Relaxed structures from a DFT study of the etch step (*Si)3Si(CH3) + H2O(g) → (*Si)2Si(CH3)(OH) + *SiH (H2O breaking the Si-Si back bond) on Si(111), with one CH3 on each top Si atom

They can include metastable forms, forms that only their symmetry keeps from distorting, and reference structures, such as a clean host or a free molecule. Many lattices were held, and may come from another functional. Learned potentials proposed many of the starting structures, and made any amorphous part.

A slab (9 C, 38 H, 1 O and 54 Si atoms), relaxed in r2SCAN+rVV10 with the first 27 atoms held:
102
Lattice="11.531 0 0 -5.7655 9.9861 0 0 0 27.5" pbc="T T F"
H 1.919 1.111 6
H 5.762 1.111 6
H 9.606 1.111 6
H -0.003 4.44 6
H 3.841 4.44 6
H 7.684 4.44 6
H -1.925 7.769 6
H 1.919 7.769 6
H 5.762 7.769 6
Si 1.922 1.11 7.495
Si 5.765 1.11 7.495
Si 9.609 1.11 7.495
Si 0 4.438 7.495
Si 3.844 4.438 7.495
Si 7.687 4.438 7.495
Si -1.922 7.767 7.495
Si 1.922 7.767 7.495
Si 5.766 7.767 7.495
Si 0 0 8.28
Si 3.844 0 8.28
Si 7.687 0 8.28
Si -1.922 3.329 8.28
Si 1.922 3.329 8.28
Si 5.766 3.329 8.28
Si -3.844 6.657 8.28
Si 0 6.657 8.28
Si 3.844 6.657 8.28
Si 3.843 -0.001 10.628
Si 1.922 3.328 10.628
Si 5.764 3.328 10.628
Si 9.607 3.328 10.627
Si 0 6.657 10.628
Si 3.843 6.657 10.627
Si 7.685 6.658 10.626
Si 1.92 9.985 10.628
Si 5.763 9.984 10.626
Si -0.001 2.216 11.407
Si 3.844 2.218 11.412
Si 7.686 2.217 11.411
Si -1.925 5.548 11.407
Si 1.923 5.547 11.411
Si 5.765 5.547 11.412
Si -3.845 8.876 11.411
Si -0.001 8.875 11.412
Si 3.842 8.874 11.413
Si -0.004 2.209 13.754
Si 3.842 2.216 13.761
Si 7.684 2.214 13.76
Si -1.93 5.547 13.754
Si 1.922 5.544 13.76
Si 5.761 5.543 13.761
Si -3.848 8.873 13.759
Si 0 8.872 13.761
Si 3.838 8.868 13.763
Si 1.92 1.106 14.548
Si 9.606 1.102 14.547
Si -0.007 4.432 14.526
Si 7.684 4.433 14.548
Si -1.924 7.765 14.547
Si 5.763 1.103 14.55
Si 3.841 4.433 14.556
Si 1.918 7.759 14.561
Si 5.763 7.761 14.551
C -0.004 4.445 16.433
C 1.917 1.116 16.455
C 5.769 1.101 16.456
C 9.61 1.103 16.453
C 3.861 4.434 16.46
C 7.694 4.435 16.455
C -1.928 7.773 16.453
C 1.914 7.758 16.466
C 5.765 7.762 16.457
H 6.361 0.269 16.844
H 10.213 0.279 16.843
H 0.903 1.004 16.846
H 8.596 0.993 16.847
H 6.194 2.029 16.848
H 10.023 2.037 16.843
H 2.327 2.053 16.841
H 0.62 3.631 16.815
H 4.469 3.61 16.841
H 8.3 3.613 16.844
H -1.016 4.325 16.828
H 0.402 5.394 16.796
H 4.281 5.366 16.846
H 8.105 5.37 16.842
H 6.379 6.947 16.847
H -2.943 7.658 16.843
H -1.523 8.712 16.838
H 6.167 8.701 16.846
H 2.522 0.296 16.852
H 4.754 1.006 16.851
H 2.858 4.334 16.881
H 6.682 4.324 16.852
H 2.5 6.93 16.873
H -1.319 6.958 16.853
H 4.754 7.639 16.852
H 0.897 7.662 16.855
H 2.332 8.689 16.857
H 0.83 4.724 18.788
O 1.557 5.149 19.256
H 1.679 4.62 20.05

A slab (9 C, 38 H, 1 O and 54 Si atoms), relaxed in r2SCAN+rVV10 with the first 27 atoms held:
102
Lattice="11.531 0 0 -5.7655 9.9861 0 0 0 27.5" pbc="T T F"
H 1.919 1.111 6
H 5.762 1.111 6
H 9.606 1.111 6
H -0.003 4.44 6
H 3.841 4.44 6
H 7.684 4.44 6
H -1.925 7.769 6
H 1.919 7.769 6
H 5.762 7.769 6
Si 1.922 1.11 7.495
Si 5.765 1.11 7.495
Si 9.609 1.11 7.495
Si 0 4.438 7.495
Si 3.844 4.438 7.495
Si 7.687 4.438 7.495
Si -1.922 7.767 7.495
Si 1.922 7.767 7.495
Si 5.766 7.767 7.495
Si 0 0 8.28
Si 3.844 0 8.28
Si 7.687 0 8.28
Si -1.922 3.329 8.28
Si 1.922 3.329 8.28
Si 5.766 3.329 8.28
Si -3.844 6.657 8.28
Si 0 6.657 8.28
Si 3.844 6.657 8.28
Si 3.843 0 10.628
Si 7.687 0 10.627
Si 11.53 -0.001 10.626
Si 1.922 3.328 10.628
Si 5.764 3.328 10.628
Si 9.608 3.328 10.627
Si 0 6.657 10.627
Si 3.844 6.657 10.627
Si 7.685 6.658 10.627
Si 0 2.217 11.41
Si 3.844 2.218 11.414
Si 7.687 2.218 11.411
Si -1.924 5.548 11.407
Si 1.923 5.547 11.41
Si 5.765 5.547 11.412
Si -3.844 8.877 11.412
Si 0 8.876 11.411
Si 3.844 8.875 11.411
Si 0 2.213 13.758
Si 3.842 2.216 13.762
Si 7.685 2.215 13.76
Si -1.929 5.547 13.754
Si 1.923 5.544 13.758
Si 5.761 5.544 13.76
Si -3.846 8.878 13.761
Si -0.001 8.874 13.76
Si 3.842 8.872 13.76
Si 9.608 1.105 14.547
Si -0.005 4.436 14.531
Si 7.685 4.434 14.547
Si -1.924 7.765 14.545
Si 1.92 7.762 14.548
Si 5.765 7.763 14.548
Si 1.922 1.109 14.559
Si 5.764 1.106 14.551
Si 3.843 4.434 14.555
C 0.007 4.43 16.439
C 1.921 1.107 16.464
C 5.768 1.104 16.457
C 9.609 1.104 16.454
C 3.855 4.434 16.457
C 7.692 4.434 16.454
C -1.919 7.76 16.452
C 1.921 7.758 16.456
C 5.766 7.763 16.455
H 6.365 0.275 16.846
H 10.213 0.281 16.844
H 8.594 0.992 16.845
H 6.189 2.035 16.848
H 10.021 2.037 16.847
H 0.612 3.596 16.803
H 4.476 3.621 16.843
H 8.291 3.606 16.841
H -1.006 4.325 16.838
H 6.678 4.33 16.849
H 0.436 5.364 16.817
H 4.258 5.373 16.846
H 8.11 5.366 16.843
H -1.313 6.936 16.839
H 2.511 6.924 16.846
H 6.37 6.939 16.845
H -2.933 7.646 16.846
H 4.752 7.65 16.846
H 0.903 7.665 16.845
H -1.509 8.694 16.844
H 2.346 8.685 16.849
H 6.177 8.697 16.846
H 2.525 0.282 16.85
H 0.907 0.99 16.856
H 4.753 1.004 16.851
H 2.327 2.036 16.871
H 2.855 4.302 16.875
H 0.872 4.295 18.82
O 1.601 3.811 19.221
H 1.564 4.034 20.156

A slab (9 C, 38 H, 1 O and 54 Si atoms), relaxed in r2SCAN+rVV10 with the first 27 atoms held:
102
Lattice="11.531 0 0 -5.7655 9.9861 0 0 0 27.5" pbc="T T F"
H 1.919 1.111 6
H 5.762 1.111 6
H 9.606 1.111 6
H -0.003 4.44 6
H 3.841 4.44 6
H 7.684 4.44 6
H -1.925 7.769 6
H 1.919 7.769 6
H 5.762 7.769 6
Si 1.922 1.11 7.495
Si 5.765 1.11 7.495
Si 9.609 1.11 7.495
Si 0 4.438 7.495
Si 3.844 4.438 7.495
Si 7.687 4.438 7.495
Si -1.922 7.767 7.495
Si 1.922 7.767 7.495
Si 5.766 7.767 7.495
Si 0 0 8.28
Si 3.844 0 8.28
Si 7.687 0 8.28
Si -1.922 3.329 8.28
Si 1.922 3.329 8.28
Si 5.766 3.329 8.28
Si -3.844 6.657 8.28
Si 0 6.657 8.28
Si 3.844 6.657 8.28
Si 0 0 10.626
Si 3.845 -0.001 10.627
Si 7.687 0 10.627
Si -1.922 3.328 10.627
Si 1.922 3.328 10.628
Si 5.765 3.327 10.627
Si 0 6.657 10.628
Si 3.843 6.656 10.627
Si 7.687 6.655 10.627
Si 0.001 2.218 11.411
Si 3.844 2.217 11.412
Si 7.687 2.218 11.412
Si -1.922 5.546 11.411
Si 1.923 5.547 11.413
Si 5.765 5.545 11.411
Si -3.842 8.875 11.407
Si 0.002 8.875 11.413
Si 3.844 8.876 11.409
Si 0.001 2.218 13.759
Si 3.847 2.218 13.76
Si 7.687 2.218 13.761
Si -1.922 5.543 13.759
Si 1.925 5.544 13.761
Si 5.765 5.542 13.759
Si -3.837 8.878 13.754
Si 0.005 8.873 13.762
Si 3.842 8.876 13.757
Si 1.925 1.109 14.547
Si 9.611 1.107 14.547
Si 0.002 4.435 14.549
Si -1.918 7.763 14.546
Si 5.77 7.767 14.529
Si 5.767 1.106 14.551
Si 3.844 4.435 14.556
Si 7.687 4.436 14.553
Si 1.926 7.761 14.555
C 5.764 7.76 16.438
C 1.923 1.098 16.453
C 5.769 1.103 16.457
C 9.61 1.103 16.454
C 0.001 4.429 16.455
C 3.839 4.421 16.457
C 7.687 4.437 16.46
C -1.918 7.76 16.453
C 1.93 7.759 16.461
H 2.519 0.267 16.839
H 6.37 0.277 16.845
H 10.211 0.277 16.844
H 0.907 0.996 16.841
H 4.755 0.995 16.849
H 8.595 0.995 16.845
H 10.025 2.035 16.848
H 0.597 3.6 16.843
H 4.445 3.599 16.846
H -1.015 4.325 16.845
H 2.824 4.298 16.844
H -1.315 6.935 16.841
H 6.361 6.923 16.813
H -2.933 7.647 16.844
H 4.74 7.65 16.805
H -1.507 8.693 16.846
H 6.179 8.69 16.835
H 2.343 2.026 16.851
H 6.183 2.035 16.851
H 8.272 3.601 16.85
H 6.672 4.352 16.857
H 4.237 5.347 16.877
H 0.421 5.357 16.851
H 8.123 5.361 16.85
H 2.534 6.94 16.86
H 0.915 7.647 16.852
H 2.336 8.695 16.853
H 5.31 7.015 18.776
O 4.799 6.357 19.26
H 4.908 6.592 20.186

A slab (9 C, 38 H, 1 O and 54 Si atoms), relaxed in r2SCAN+rVV10 with the first 27 atoms held:
102
Lattice="11.531 0 0 -5.7655 9.9861 0 0 0 27.5" pbc="T T F"
H 1.919 1.111 6
H 5.762 1.111 6
H 9.606 1.111 6
H -0.003 4.44 6
H 3.841 4.44 6
H 7.684 4.44 6
H -1.925 7.769 6
H 1.919 7.769 6
H 5.762 7.769 6
Si 1.922 1.11 7.495
Si 5.765 1.11 7.495
Si 9.609 1.11 7.495
Si 0 4.438 7.495
Si 3.844 4.438 7.495
Si 7.687 4.438 7.495
Si -1.922 7.767 7.495
Si 1.922 7.767 7.495
Si 5.766 7.767 7.495
Si 0 0 8.28
Si 3.844 0 8.28
Si 7.687 0 8.28
Si -1.922 3.329 8.28
Si 1.922 3.329 8.28
Si 5.766 3.329 8.28
Si -3.844 6.657 8.28
Si 0 6.657 8.28
Si 3.844 6.657 8.28
Si 3.837 0.037 10.644
Si 7.703 0 10.63
Si 1.93 3.339 10.632
Si 5.775 3.323 10.646
Si 9.616 3.314 10.628
Si 3.841 6.645 10.631
Si 7.652 6.643 10.648
Si -0.058 6.691 10.571
Si -5.752 9.978 10.622
Si 1.846 5.593 11.292
Si 0.018 2.208 11.403
Si 7.698 2.212 11.445
Si -1.929 5.541 11.373
Si -3.833 8.87 11.419
Si -0.001 8.887 11.373
Si 3.863 8.866 11.403
Si 3.858 2.256 11.493
Si 5.739 5.515 11.501
H 3.153 4.85 13.623
Si 1.845 5.59 13.597
Si 0.061 2.179 13.748
Si -1.838 5.524 13.7
Si 0.059 8.814 13.701
Si 3.906 8.842 13.748
Si 7.741 2.191 13.809
Si -3.801 8.851 13.769
Si 3.94 2.169 13.878
Si 5.841 5.489 13.892
Si 0.061 4.395 14.509
Si -1.866 7.731 14.518
Si 1.983 7.737 14.507
Si 5.851 0.983 14.573
Si 1.976 1.079 14.583
Si 9.676 1.068 14.551
Si 7.835 4.431 14.574
Si 5.82 7.738 14.586
Si 4.324 4.147 15.14
O 2.985 4.879 15.868
C 0.128 4.37 16.408
C -1.894 7.721 16.419
C 2.01 7.753 16.406
C 5.847 0.686 16.465
C 9.671 1.05 16.456
C 1.932 1.1 16.49
C 8.132 4.551 16.462
C 5.823 7.767 16.489
H -2.481 5.108 16.641
H 6.101 3.2 16.735
H 0.919 3.687 16.72
H 0.303 9.625 16.664
H 10.3 0.245 16.843
H 8.66 0.89 16.838
C 5.141 3.696 16.792
H -0.809 4.024 16.842
H 3.004 4.794 16.827
H 0.356 5.358 16.813
H 2.754 7.038 16.757
H -1.129 7.058 16.829
H -2.864 7.378 16.785
H 1.044 7.478 16.837
H -1.72 8.721 16.819
H 2.28 8.743 16.779
H 2.507 0.27 16.908
H 4.866 0.908 16.89
H 0.91 1.031 16.87
H 2.362 2.033 16.865
H 10.04 1.995 16.862
H 8.24 3.567 16.926
H 6.532 7.032 16.878
H 4.834 7.522 16.886
H 6.117 8.744 16.879
H 6.58 1.289 17.002
H 7.328 5.072 16.979
H 4.465 3.05 17.363
H 5.276 4.622 17.363

A slab (9 C, 38 H, 1 O and 54 Si atoms), relaxed in r2SCAN+rVV10 with the first 27 atoms held:
102
Lattice="11.531 0 0 -5.7655 9.9861 0 0 0 27.5" pbc="T T F"
H 1.919 1.111 6
H 5.762 1.111 6
H 9.606 1.111 6
H -0.003 4.44 6
H 3.841 4.44 6
H 7.684 4.44 6
H -1.925 7.769 6
H 1.919 7.769 6
H 5.762 7.769 6
Si 1.922 1.11 7.495
Si 5.765 1.11 7.495
Si 9.609 1.11 7.495
Si 0 4.438 7.495
Si 3.844 4.438 7.495
Si 7.687 4.438 7.495
Si -1.922 7.767 7.495
Si 1.922 7.767 7.495
Si 5.766 7.767 7.495
Si 0 0 8.28
Si 3.844 0 8.28
Si 7.687 0 8.28
Si -1.922 3.329 8.28
Si 1.922 3.329 8.28
Si 5.766 3.329 8.28
Si -3.844 6.657 8.28
Si 0 6.657 8.28
Si 3.844 6.657 8.28
Si 3.836 0.04 10.648
Si 7.703 0.003 10.63
Si 1.933 3.323 10.631
Si 5.775 3.324 10.649
Si 9.614 3.314 10.629
Si 3.854 6.648 10.631
Si -0.059 6.693 10.567
Si -5.753 9.978 10.622
Si 7.648 6.645 10.65
Si 1.854 5.585 11.25
Si 0.014 2.207 11.405
Si -1.93 5.544 11.365
Si -3.835 8.873 11.422
Si 0 8.888 11.37
Si 3.862 8.867 11.406
Si 7.696 2.214 11.452
Si 3.863 2.258 11.512
Si 5.74 5.512 11.519
Si 1.813 5.615 13.541
Si 0.061 2.178 13.749
H 3.106 4.873 13.711
Si -1.849 5.54 13.688
Si 0.051 8.819 13.696
Si 7.739 2.195 13.818
Si 3.907 8.842 13.75
Si -3.812 8.861 13.772
Si 3.94 2.184 13.907
Si 5.825 5.484 13.918
Si 0.041 4.401 14.491
Si -1.876 7.743 14.516
Si 1.975 7.745 14.503
Si 5.848 0.979 14.579
Si 1.976 1.087 14.599
Si 9.673 1.069 14.554
Si 7.837 4.441 14.575
Si 5.817 7.736 14.597
Si 4.382 4.11 15.251
H 2.369 5.099 15.707
O 3.148 4.769 16.164
C 0.122 4.384 16.391
C 8.193 4.586 16.449
C 2.008 7.699 16.404
C -1.925 7.755 16.415
C 5.848 0.625 16.459
C 9.662 1.033 16.457
C 1.917 1.129 16.502
C 5.811 7.768 16.498
H -2.425 5.161 16.592
H 0.291 9.556 16.625
H 6.253 3.139 16.719
H 0.981 3.804 16.732
H 10.289 0.225 16.839
H 8.649 0.867 16.831
C 5.289 3.616 16.825
H -0.777 3.924 16.801
H 0.21 5.386 16.817
H 2.715 6.947 16.759
H -2.89 7.393 16.773
H 1.027 7.466 16.826
H 2.318 8.671 16.793
H -1.785 8.767 16.796
H 2.479 0.299 16.936
H 4.87 0.846 16.893
H 0.892 1.073 16.875
H 10.027 1.972 16.879
H 2.353 2.064 16.866
H 8.334 3.61 16.918
H 6.512 7.027 16.889
H -1.148 7.125 16.853
H 4.82 7.524 16.89
H 6.111 8.742 16.891
H 6.585 1.202 17.016
H 7.395 5.094 16.986
H 4.626 2.96 17.396
H 5.405 4.533 17.411

A slab (9 C, 38 H, 1 O and 54 Si atoms), relaxed in r2SCAN+rVV10 with the first 27 atoms held:
102
Lattice="11.531 0 0 -5.7655 9.9861 0 0 0 27.5" pbc="T T F"
H 1.919 1.111 6
H 5.762 1.111 6
H 9.606 1.111 6
H -0.003 4.44 6
H 3.841 4.44 6
H 7.684 4.44 6
H -1.925 7.769 6
H 1.919 7.769 6
H 5.762 7.769 6
Si 1.922 1.11 7.496
Si 5.766 1.11 7.496
Si 9.609 1.11 7.496
Si 0 4.438 7.496
Si 3.844 4.438 7.496
Si 7.687 4.438 7.496
Si -1.922 7.767 7.496
Si 1.922 7.767 7.496
Si 5.766 7.767 7.496
Si 0 0 8.28
Si 3.844 0 8.28
Si 7.687 0 8.28
Si -1.922 3.329 8.28
Si 1.922 3.329 8.28
Si 5.766 3.329 8.28
Si -3.844 6.658 8.28
Si 0 6.658 8.28
Si 3.844 6.658 8.28
Si 3.838 0.038 10.644
Si 7.703 0 10.63
Si 1.93 3.339 10.632
Si 5.777 3.323 10.647
Si 9.616 3.314 10.629
Si 3.842 6.646 10.632
Si 7.653 6.643 10.648
Si -0.057 6.691 10.57
Si -5.751 9.979 10.622
Si 1.847 5.594 11.292
Si 0.018 2.209 11.404
Si 7.699 2.212 11.447
Si -1.928 5.541 11.373
Si -3.833 8.871 11.417
Si -0.001 8.887 11.372
Si 3.864 8.866 11.404
Si 3.858 2.257 11.493
Si 5.74 5.516 11.502
H 3.155 4.85 13.627
Si 1.847 5.591 13.598
Si 0.06 2.181 13.748
Si -1.836 5.526 13.701
Si 0.059 8.814 13.7
Si 3.906 8.843 13.749
Si 7.741 2.192 13.813
Si -3.802 8.853 13.767
Si 3.939 2.171 13.879
Si 5.842 5.49 13.893
Si 0.063 4.397 14.51
Si -1.868 7.734 14.516
Si 1.984 7.738 14.507
Si 5.849 0.983 14.572
Si 1.976 1.081 14.583
Si 9.677 1.069 14.553
Si 7.837 4.433 14.575
Si 5.821 7.739 14.586
Si 4.329 4.146 15.144
O 2.992 4.881 15.875
C 0.128 4.37 16.408
C -1.902 7.729 16.418
C 2.011 7.755 16.406
C 5.837 0.679 16.462
C 9.674 1.047 16.457
C 1.93 1.105 16.49
C 8.139 4.555 16.462
C 5.828 7.771 16.489
H -2.475 5.115 16.638
H 6.108 3.192 16.734
H 0.923 3.692 16.722
H 0.282 9.615 16.657
H 10.298 0.238 16.842
H 8.663 0.892 16.84
C 5.149 3.691 16.793
H -0.808 4.018 16.841
H 3.015 4.797 16.834
H 0.35 5.359 16.815
H 2.763 7.048 16.756
H -1.13 7.076 16.834
H -2.869 7.374 16.78
H 1.049 7.469 16.837
H -1.742 8.732 16.814
H 2.27 8.748 16.778
H 2.502 0.275 16.911
H 4.858 0.909 16.886
H 0.907 1.04 16.868
H 2.362 2.038 16.863
H 10.048 1.989 16.865
H 8.252 3.571 16.925
H 6.523 7.023 16.877
H 4.836 7.548 16.889
H 6.144 8.743 16.876
H 6.575 1.272 17.004
H 7.335 5.073 16.981
H 4.472 3.046 17.365
H 5.287 4.616 17.366
